Relaxed structures: Cmcm ZrSi2(010) on I-42d ZnGeAs2(100)

9 cells of ZrSi2(010) on 2 of ZnGeAs2(100), with [001] along [001]; the film is strained by +2.4% and +1.6% in the plane and −1.3% along its normal. The learned potential PET-MAD placed the film on the substrate, for up to three pairs of terminations. DFT then relaxed up to 6 Å on each side of the interface, with the rest of the substrate held and the rest of the film rigid, and the same atoms of each slab alone.

The strained slab of Cmcm ZrSi2(010) alone (72 Si and 36 Zr atoms), relaxed in r2SCAN+rVV10:
108
Lattice="0 11.166 0 -11.3101 0 0 0 0 25.6" pbc="T T F"
Zr -8.379 0.571 6.633
Zr -4.61 0.571 6.633
Zr -0.839 0.572 6.632
Zr -8.379 4.294 6.632
Zr -4.609 4.294 6.633
Zr -0.84 4.293 6.632
Zr -8.38 8.015 6.631
Zr -4.609 8.016 6.633
Zr -0.839 8.016 6.633
Si -10.265 6.154 6.944
Si -6.494 6.155 6.944
Si -10.265 2.433 6.952
Si -6.495 2.433 6.963
Si -2.725 2.432 6.951
Si -2.724 6.154 6.963
Si -10.264 9.876 6.955
Si -6.495 9.876 6.952
Si -2.724 9.877 6.951
Si -10.264 0.571 8.669
Si -6.494 0.569 8.67
Si -2.724 0.571 8.668
Si -10.264 4.294 8.667
Si -6.494 4.295 8.669
Si -2.724 4.291 8.67
Si -10.264 8.013 8.667
Si -6.494 8.014 8.667
Si -2.724 8.017 8.67
Zr -8.378 2.432 9.53
Zr -4.609 2.431 9.53
Zr -0.838 2.431 9.531
Zr -8.379 6.154 9.531
Zr -4.607 6.154 9.531
Zr -0.839 6.153 9.53
Zr -8.379 9.875 9.53
Zr -4.609 9.875 9.531
Zr -0.838 9.876 9.531
Si -8.38 0.571 11.631
Si -4.61 0.571 11.631
Si -0.84 0.571 11.631
Si -10.262 2.43 11.629
Si -6.492 2.43 11.629
Si -2.722 2.43 11.629
Si -8.38 4.293 11.631
Si -4.61 4.293 11.631
Si -0.84 4.293 11.631
Si -10.262 6.152 11.629
Si -6.492 6.152 11.629
Si -2.722 6.152 11.629
Si -8.38 8.015 11.631
Si -4.61 8.015 11.631
Si -0.84 8.015 11.631
Si -10.262 9.874 11.629
Si -6.492 9.874 11.629
Si -2.722 9.874 11.629
Zr -10.264 0.57 13.749
Zr -6.494 0.57 13.749
Zr -2.724 0.57 13.749
Zr -10.264 4.292 13.749
Zr -6.494 4.292 13.749
Zr -2.724 4.292 13.749
Zr -10.264 8.014 13.749
Zr -6.494 8.014 13.749
Zr -2.724 8.014 13.749
Si -8.378 2.431 14.518
Si -4.608 2.431 14.518
Si -0.838 2.431 14.518
Si -8.378 6.153 14.518
Si -4.608 6.153 14.518
Si -0.838 6.153 14.518
Si -8.378 9.875 14.518
Si -4.608 9.875 14.518
Si -0.838 9.875 14.518
Si -8.38 0.566 16.071
Si -4.61 0.566 16.071
Si -0.84 0.566 16.071
Si -8.38 4.288 16.071
Si -4.61 4.288 16.071
Si -0.84 4.288 16.071
Si -8.38 8.01 16.071
Si -4.61 8.01 16.071
Si -0.84 8.01 16.071
Zr -10.267 2.426 16.78
Zr -6.497 2.426 16.78
Zr -2.727 2.426 16.78
Zr -10.267 6.148 16.78
Zr -6.497 6.148 16.78
Zr -2.727 6.148 16.78
Zr -10.267 9.87 16.78
Zr -6.497 9.87 16.78
Zr -2.727 9.87 16.78
Si -10.261 0.571 18.93
Si -6.491 0.571 18.93
Si -2.721 0.571 18.93
Si -8.385 2.422 18.925
Si -4.615 2.422 18.925
Si -0.845 2.422 18.925
Si -10.261 4.293 18.93
Si -6.491 4.293 18.93
Si -2.721 4.293 18.93
Si -8.385 6.144 18.925
Si -4.615 6.144 18.925
Si -0.845 6.144 18.925
Si -10.261 8.015 18.93
Si -6.491 8.015 18.93
Si -2.721 8.015 18.93
Si -8.385 9.866 18.925
Si -4.615 9.866 18.925
Si -0.845 9.866 18.925

The interface (64 As, 32 Ge, 72 Si, 32 Zn and 36 Zr atoms), relaxed in r2SCAN+rVV10:
236
Lattice="0 11.166 0 -11.3101 0 0 0 0 50.4" pbc="T T F"
As -10.248 0.611 7.066
As -4.593 0.611 7.066
As -6.368 9.987 7.168
As -0.713 9.987 7.168
Ge -10.844 8.264 8.638
Ge -5.189 8.264 8.638
Ge -8.405 10.941 8.563
Ge -2.75 10.941 8.563
Zn -10.958 2.243 8.722
Zn -5.303 2.243 8.722
Zn -9.118 6.415 8.917
Zn -3.463 6.415 8.917
As -9.92 4.216 9.848
As -4.264 4.216 9.848
As -7.188 1.42 9.925
As -1.533 1.42 9.925
As -6.989 7.1 9.902
As -1.333 7.1 9.902
As -9.784 9.775 10.195
As -4.129 9.775 10.195
Ge -5.717 5.573 11.331
Ge -0.062 5.573 11.331
Zn -5.702 0.058 11.365
Zn -0.048 0.058 11.365
Ge -8.504 2.842 11.365
Ge -2.849 2.842 11.365
Zn -8.41 8.329 11.458
Zn -2.755 8.329 11.458
As -9.893 1.396 12.797
As -4.238 1.396 12.797
As -7.069 4.187 12.793
As -1.414 4.187 12.793
As -9.9 6.979 12.797
As -4.245 6.979 12.797
As -7.069 9.77 12.801
As -1.414 9.77 12.801
Ge -8.483 0 14.211
Ge -2.828 0 14.211
Zn -5.655 2.792 14.211
Zn 0 2.792 14.211
Zn -8.483 5.583 14.211
Zn -2.828 5.583 14.211
Ge -5.655 8.374 14.211
Ge 0 8.374 14.211
As -7.072 1.396 15.625
As -1.417 1.396 15.625
As -9.896 4.187 15.628
As -4.241 4.187 15.628
As -7.065 6.979 15.625
As -1.41 6.979 15.625
As -9.896 9.77 15.621
As -4.241 9.77 15.621
Zn -5.655 0 17.038
Zn 0 0 17.038
Ge -8.483 2.792 17.038
Ge -2.828 2.792 17.038
Ge -5.655 5.583 17.038
Ge 0 5.583 17.038
Zn -8.483 8.374 17.038
Zn -2.828 8.374 17.038
As -7.069 4.187 18.448
As -1.414 4.187 18.448
As -9.893 1.396 18.452
As -4.238 1.396 18.452
As -9.9 6.979 18.452
As -4.245 6.979 18.452
As -7.069 9.77 18.456
As -1.414 9.77 18.456
Ge -8.483 0 19.866
Ge -2.828 0 19.866
Zn -5.655 2.792 19.866
Zn 0 2.792 19.866
Zn -8.483 5.583 19.866
Zn -2.828 5.583 19.866
Ge -5.655 8.374 19.866
Ge 0 8.374 19.866
As -7.072 1.396 21.28
As -1.417 1.396 21.28
As -9.896 4.187 21.283
As -4.241 4.187 21.283
As -7.065 6.979 21.28
As -1.41 6.979 21.28
As -9.896 9.77 21.276
As -4.241 9.77 21.276
Zn -5.655 0 22.693
Zn 0 0 22.693
Ge -8.483 2.792 22.693
Ge -2.828 2.792 22.693
Ge -5.655 5.583 22.693
Ge 0 5.583 22.693
Zn -8.483 8.374 22.693
Zn -2.828 8.374 22.693
As -9.939 1.432 24.111
As -4.233 1.387 24.086
As -7.1 4.237 24.093
As -1.403 4.166 24.117
As -9.836 6.959 24.103
As -4.233 6.972 24.128
As -1.367 9.726 24.087
As -7.06 9.754 24.112
Zn -5.699 2.819 25.415
Ge -2.776 11.154 25.448
Ge -8.513 0.007 25.457
Zn -2.799 5.569 25.533
Ge -11.192 8.387 25.51
Ge -5.622 8.388 25.549
Zn -0.053 2.785 25.641
Zn -8.422 5.651 25.617
As -7.134 1.438 26.813
As -4.295 4.156 26.863
As -1.296 6.976 26.864
As -4.16 9.817 26.937
As -9.84 4.186 26.987
As -9.916 9.905 27.004
As -1.58 1.355 27.052
As -7.021 7.111 27.093
Zn -2.203 8.866 28.134
Zn -5.489 0.262 28.222
Ge -8.839 2.399 28.318
Ge -3.513 2.336 28.377
Ge -11.269 5.575 28.434
Ge -5.459 5.648 28.351
Zn -7.949 9.045 28.374
Zn -0.598 10.747 28.537
As -1.468 3.621 29.098
As -10.038 7.732 29.445
As -6.954 3.756 29.586
As -3.296 7.267 29.651
Si -6.944 10.961 30.149
Zr -5.068 1.798 30.866
Zr -1.223 9.177 30.942
Zr -8.726 1.796 31.018
Zr -1.221 1.813 30.974
Zr -5.003 9.222 31.027
Zr -8.735 5.532 31.073
Zr -5.054 5.541 31.094
Zr -1.321 5.534 31.057
Zr -8.721 9.275 31.156
Si -10.649 11.106 31.504
Si -3.145 11.094 31.53
Si -10.63 3.661 31.623
Si -3.183 3.661 31.587
Si -10.69 7.385 31.811
Si -6.873 7.417 31.768
Si -6.9 3.616 31.981
Si -3.124 7.383 31.985
Si -6.883 1.555 33.021
Si -3.146 1.8 33.116
Si -6.833 9.376 33.132
Si -10.65 1.785 33.153
Si -10.644 5.484 33.24
Si -10.691 9.282 33.212
Si -6.9 5.548 33.309
Si -3.16 5.463 33.317
Si -3.1 9.308 33.257
Zr -8.771 3.634 34.028
Zr -5.035 3.616 34.026
Zr -1.233 3.647 33.995
Zr -8.789 7.391 34.018
Zr -8.81 11.098 34.048
Zr -4.952 11.112 34.031
Zr -1.228 11.122 33.991
Zr -5.002 7.396 34.052
Zr -1.246 7.371 34.056
Si -8.78 1.795 36.137
Si -5.01 1.795 36.137
Si -1.24 1.795 36.137
Si -10.662 3.653 36.135
Si -6.892 3.653 36.135
Si -3.122 3.653 36.135
Si -8.78 5.517 36.137
Si -5.01 5.517 36.137
Si -1.24 5.517 36.137
Si -10.662 7.375 36.135
Si -6.892 7.375 36.135
Si -3.122 7.375 36.135
Si -8.78 9.239 36.137
Si -5.01 9.239 36.137
Si -1.24 9.239 36.137
Si -10.662 11.097 36.135
Si -6.892 11.097 36.135
Si -3.122 11.097 36.135
Zr -10.665 1.793 38.255
Zr -6.894 1.793 38.255
Zr -3.124 1.793 38.255
Zr -10.665 5.515 38.255
Zr -6.894 5.515 38.255
Zr -3.124 5.515 38.255
Zr -10.665 9.237 38.255
Zr -6.894 9.237 38.255
Zr -3.124 9.237 38.255
Si -8.778 3.654 39.023
Si -5.008 3.654 39.023
Si -1.238 3.654 39.023
Si -8.778 7.376 39.023
Si -5.008 7.376 39.023
Si -1.238 7.376 39.023
Si -8.778 11.098 39.023
Si -5.008 11.098 39.023
Si -1.238 11.098 39.023
Si -8.78 1.789 40.577
Si -5.01 1.789 40.577
Si -1.24 1.789 40.577
Si -8.78 5.511 40.577
Si -5.01 5.511 40.577
Si -1.24 5.511 40.577
Si -8.78 9.233 40.577
Si -5.01 9.233 40.577
Si -1.24 9.233 40.577
Zr -10.667 3.649 41.285
Zr -6.897 3.649 41.285
Zr -3.127 3.649 41.285
Zr -10.667 7.371 41.285
Zr -6.897 7.371 41.285
Zr -3.127 7.371 41.285
Zr -10.667 11.093 41.285
Zr -6.897 11.093 41.285
Zr -3.127 11.093 41.285
Si -10.661 1.794 43.435
Si -6.891 1.794 43.435
Si -3.121 1.794 43.435
Si -8.785 3.645 43.43
Si -5.015 3.645 43.43
Si -1.245 3.645 43.43
Si -10.661 5.516 43.435
Si -6.891 5.516 43.435
Si -3.121 5.516 43.435
Si -8.785 7.367 43.43
Si -5.015 7.367 43.43
Si -1.245 7.367 43.43
Si -10.661 9.238 43.435
Si -6.891 9.238 43.435
Si -3.121 9.238 43.435
Si -8.785 11.089 43.43
Si -5.015 11.089 43.43
Si -1.245 11.089 43.43

The interface (64 As, 32 Ge, 72 Si, 32 Zn and 36 Zr atoms), relaxed in r2SCAN+rVV10:
236
Lattice="0 11.166 0 -11.3101 0 0 0 0 50.4" pbc="T T F"
Ge -6.095 6.124 6.89
Ge -0.44 6.124 6.89
Zn -11.301 0.007 8.395
Zn -5.646 0.007 8.395
As -9.602 1.556 8.534
As -3.947 1.556 8.534
As -7.303 9.549 8.693
As -1.648 9.549 8.693
As -6.467 4.76 8.806
As -0.812 4.76 8.806
As -10.331 6.553 8.853
As -4.676 6.553 8.853
Ge -8.551 0.016 10.113
Ge -2.896 0.016 10.113
Zn -11.151 2.689 10.072
Zn -5.496 2.689 10.072
Zn -8.397 5.554 10.158
Zn -2.742 5.554 10.158
Ge -5.734 8.371 10.193
Ge -0.079 8.371 10.193
As -7.066 1.413 11.525
As -1.411 1.413 11.525
As -9.867 4.167 11.566
As -4.212 4.167 11.566
As -7.107 6.988 11.636
As -1.452 6.988 11.636
As -9.908 9.747 11.576
As -4.253 9.747 11.576
Zn -5.655 0 12.982
Zn 0 0 12.982
Ge -8.483 2.792 12.982
Ge -2.828 2.792 12.982
Ge -5.655 5.583 12.982
Ge 0 5.583 12.982
Zn -8.483 8.374 12.982
Zn -2.828 8.374 12.982
As -9.893 1.396 14.396
As -4.238 1.396 14.396
As -7.069 4.187 14.393
As -1.414 4.187 14.393
As -9.9 6.979 14.396
As -4.245 6.979 14.396
As -7.069 9.77 14.4
As -1.414 9.77 14.4
Ge -8.483 0 15.81
Ge -2.828 0 15.81
Zn -5.655 2.792 15.81
Zn 0 2.792 15.81
Zn -8.483 5.583 15.81
Zn -2.828 5.583 15.81
Ge -5.655 8.374 15.81
Ge 0 8.374 15.81
As -7.072 1.396 17.224
As -1.417 1.396 17.224
As -9.896 4.187 17.227
As -4.241 4.187 17.227
As -7.065 6.979 17.224
As -1.41 6.979 17.224
As -9.896 9.77 17.22
As -4.241 9.77 17.22
Zn -5.655 0 18.637
Zn 0 0 18.637
Ge -8.483 2.792 18.637
Ge -2.828 2.792 18.637
Ge -5.655 5.583 18.637
Ge 0 5.583 18.637
Zn -8.483 8.374 18.637
Zn -2.828 8.374 18.637
As -7.069 4.187 20.048
As -1.414 4.187 20.048
As -9.893 1.396 20.051
As -4.238 1.396 20.051
As -9.9 6.979 20.051
As -4.245 6.979 20.051
As -7.069 9.77 20.055
As -1.414 9.77 20.055
Ge -8.483 0 21.465
Ge -2.828 0 21.465
Zn -5.655 2.792 21.465
Zn 0 2.792 21.465
Zn -8.483 5.583 21.465
Zn -2.828 5.583 21.465
Ge -5.655 8.374 21.465
Ge 0 8.374 21.465
As -7.072 1.396 22.879
As -1.417 1.396 22.879
As -9.896 4.187 22.882
As -4.241 4.187 22.882
As -7.065 6.979 22.879
As -1.41 6.979 22.879
As -9.896 9.77 22.875
As -4.241 9.77 22.875
Zn -11.263 0.034 24.308
Zn -5.647 0.024 24.288
Ge -8.485 2.774 24.289
Ge -2.81 2.826 24.274
Ge -5.654 5.566 24.293
Ge -0.009 5.58 24.31
Zn -8.512 8.367 24.277
Zn -2.836 8.351 24.269
As -1.419 9.777 25.619
As -4.219 1.453 25.655
As -7.081 4.161 25.69
As -4.213 6.944 25.704
As -9.927 7.001 25.706
As -7.14 9.827 25.668
As -9.84 1.395 25.79
As -1.449 4.208 25.756
Ge -2.797 0.036 27.011
Ge -5.722 8.379 27.014
Zn -5.611 2.822 27.102
Zn -8.483 5.59 27.073
Ge -0.097 8.37 27.085
Zn -11.256 2.85 27.162
Ge -8.377 0.04 27.302
Zn -2.944 5.524 27.29
As -4.612 10.213 28.305
As -6.6 6.529 28.379
As -1.225 1.064 28.557
As -10.05 4.553 28.591
As -1.411 7.028 28.645
As -9.959 9.634 28.628
As -6.79 1.421 28.733
As -4.501 4.202 28.763
Ge -2.033 3.262 29.24
Zn -3.553 8.125 29.244
Zn -7.819 8.491 29.245
Ge -9.394 2.37 29.305
Si -0.073 6.434 30.604
Si -11.274 10.197 30.645
Si -3.83 10.181 30.646
Si -3.897 2.757 30.741
Si -7.541 6.458 30.688
Si -7.488 2.719 30.793
Si -7.568 10.173 31.1
Si -0.025 2.735 31.247
Si -3.79 6.458 31.179
Zr -1.899 0.85 31.383
Zr -9.466 4.625 31.407
Zr -5.713 0.854 31.518
Zr -5.668 4.614 31.53
Zr -9.51 8.333 31.517
Zr -5.692 8.308 31.521
Zr -1.838 8.305 31.499
Zr -9.454 0.854 31.614
Zr -1.892 4.608 31.636
Si -3.788 0.866 33.593
Si -0.054 0.861 33.613
Si -5.686 2.741 33.621
Si -1.915 2.708 33.628
Si -9.45 2.765 33.624
Si -11.304 4.619 33.628
Si -7.576 4.608 33.603
Si -9.447 6.445 33.605
Si -5.69 6.457 33.644
Si -7.574 8.329 33.612
Si -3.779 8.31 33.592
Si -0.026 8.324 33.619
Si -5.668 10.175 33.635
Si -1.915 10.198 33.59
Si -7.545 0.863 33.65
Si -3.814 4.611 33.654
Si -1.908 6.492 33.666
Si -9.447 10.153 33.67
Zr -7.565 2.739 35.768
Zr -3.795 2.739 35.768
Zr -0.025 2.739 35.768
Zr -7.565 6.461 35.768
Zr -3.795 6.461 35.768
Zr -0.025 6.461 35.768
Zr -7.565 10.183 35.768
Zr -3.795 10.183 35.768
Zr -0.025 10.183 35.768
Si -9.449 0.878 36.537
Si -5.679 0.878 36.537
Si -1.909 0.878 36.537
Si -9.449 4.6 36.537
Si -5.679 4.6 36.537
Si -1.909 4.6 36.537
Si -9.449 8.322 36.537
Si -5.679 8.322 36.537
Si -1.909 8.322 36.537
Si -9.447 2.74 38.071
Si -5.677 2.74 38.071
Si -1.907 2.74 38.071
Si -9.447 6.461 38.071
Si -5.677 6.461 38.071
Si -1.907 6.461 38.071
Si -9.447 10.184 38.071
Si -5.677 10.184 38.071
Si -1.907 10.184 38.071
Zr -7.564 0.88 38.842
Zr -3.794 0.88 38.842
Zr -0.024 0.88 38.842
Zr -7.564 4.602 38.842
Zr -3.794 4.602 38.842
Zr -0.024 4.602 38.842
Zr -7.564 8.324 38.842
Zr -3.794 8.324 38.842
Zr -0.024 8.324 38.842
Si -9.446 0.88 40.983
Si -5.676 0.88 40.983
Si -1.906 0.88 40.983
Si -7.564 2.74 40.987
Si -3.794 2.74 40.987
Si -0.024 2.74 40.987
Si -9.446 4.602 40.983
Si -5.676 4.602 40.983
Si -1.906 4.602 40.983
Si -7.564 6.462 40.987
Si -3.794 6.462 40.987
Si -0.024 6.462 40.987
Si -9.446 8.324 40.983
Si -5.676 8.324 40.983
Si -1.906 8.324 40.983
Si -7.564 10.184 40.987
Si -3.794 10.184 40.987
Si -0.024 10.184 40.987
Zr -9.45 2.737 43.089
Zr -5.68 2.737 43.089
Zr -1.91 2.737 43.089
Zr -9.45 6.459 43.089
Zr -5.68 6.459 43.089
Zr -1.91 6.459 43.089
Zr -9.45 10.181 43.089
Zr -5.68 10.181 43.089
Zr -1.91 10.181 43.089
Si -7.564 0.875 43.577
Si -3.794 0.875 43.577
Si -0.024 0.875 43.577
Si -7.564 4.597 43.577
Si -3.794 4.597 43.577
Si -0.024 4.597 43.577
Si -7.564 8.319 43.577
Si -3.794 8.319 43.577
Si -0.024 8.319 43.577

The strained slab of Cmcm ZrSi2(010) alone (72 Si and 36 Zr atoms), relaxed in r2SCAN+rVV10:
108
Lattice="0 11.166 0 -11.3101 0 0 0 0 25.6" pbc="T T F"
Si -7.562 2.744 6.529
Si -3.794 2.746 6.526
Si -0.023 6.468 6.538
Si -7.563 10.19 6.522
Si -3.794 10.191 6.528
Si -0.024 10.192 6.532
Si -0.024 2.744 6.552
Si -7.564 6.467 6.556
Si -3.794 6.47 6.55
Zr -9.447 0.884 7.022
Zr -5.679 0.885 7.022
Zr -1.911 0.886 7.02
Zr -9.449 4.606 7.023
Zr -5.678 4.605 7.022
Zr -1.911 4.607 7.021
Zr -9.449 8.332 7.022
Zr -5.68 8.332 7.022
Zr -1.909 8.332 7.022
Si -7.562 0.888 9.123
Si -3.792 0.889 9.123
Si -0.023 0.888 9.123
Si -9.445 2.749 9.128
Si -5.675 2.749 9.128
Si -1.903 2.751 9.129
Si -7.562 4.61 9.123
Si -3.792 4.612 9.123
Si -0.023 4.61 9.122
Si -9.444 6.472 9.128
Si -5.674 6.472 9.128
Si -1.905 6.471 9.127
Si -7.562 8.332 9.123
Si -3.792 8.333 9.123
Si -0.022 8.333 9.122
Si -9.444 10.193 9.127
Si -5.674 10.194 9.127
Si -1.904 10.195 9.127
Zr -7.562 2.749 11.269
Zr -3.792 2.749 11.269
Zr -0.022 2.749 11.269
Zr -7.562 6.471 11.269
Zr -3.792 6.471 11.269
Zr -0.022 6.471 11.269
Zr -7.562 10.193 11.269
Zr -3.792 10.193 11.269
Zr -0.022 10.193 11.269
Si -9.446 0.888 12.037
Si -5.676 0.888 12.037
Si -1.906 0.888 12.037
Si -9.446 4.61 12.037
Si -5.676 4.61 12.037
Si -1.906 4.61 12.037
Si -9.446 8.332 12.037
Si -5.676 8.332 12.037
Si -1.906 8.332 12.037
Si -9.445 2.749 13.571
Si -5.675 2.749 13.571
Si -1.905 2.749 13.571
Si -9.445 6.471 13.571
Si -5.675 6.471 13.571
Si -1.905 6.471 13.571
Si -9.445 10.193 13.571
Si -5.675 10.193 13.571
Si -1.905 10.193 13.571
Zr -7.561 0.89 14.342
Zr -3.791 0.89 14.342
Zr -0.021 0.89 14.342
Zr -7.561 4.612 14.342
Zr -3.791 4.612 14.342
Zr -0.021 4.612 14.342
Zr -7.561 8.334 14.342
Zr -3.791 8.334 14.342
Zr -0.021 8.334 14.342
Si -9.444 0.89 16.483
Si -5.674 0.89 16.483
Si -1.904 0.89 16.483
Si -7.561 2.75 16.488
Si -3.791 2.75 16.488
Si -0.021 2.75 16.488
Si -9.444 4.612 16.483
Si -5.674 4.612 16.483
Si -1.904 4.612 16.483
Si -7.561 6.472 16.488
Si -3.791 6.472 16.488
Si -0.021 6.472 16.488
Si -9.444 8.334 16.483
Si -5.674 8.334 16.483
Si -1.904 8.334 16.483
Si -7.561 10.194 16.488
Si -3.791 10.194 16.488
Si -0.021 10.194 16.488
Zr -9.447 2.747 18.59
Zr -5.677 2.747 18.59
Zr -1.907 2.747 18.59
Zr -9.447 6.469 18.59
Zr -5.677 6.469 18.59
Zr -1.907 6.469 18.59
Zr -9.447 10.191 18.59
Zr -5.677 10.191 18.59
Zr -1.907 10.191 18.59
Si -7.562 0.885 19.078
Si -3.792 0.885 19.078
Si -0.022 0.885 19.078
Si -7.562 4.607 19.078
Si -3.792 4.607 19.078
Si -0.022 4.607 19.078
Si -7.562 8.329 19.078
Si -3.792 8.329 19.078
Si -0.022 8.329 19.078
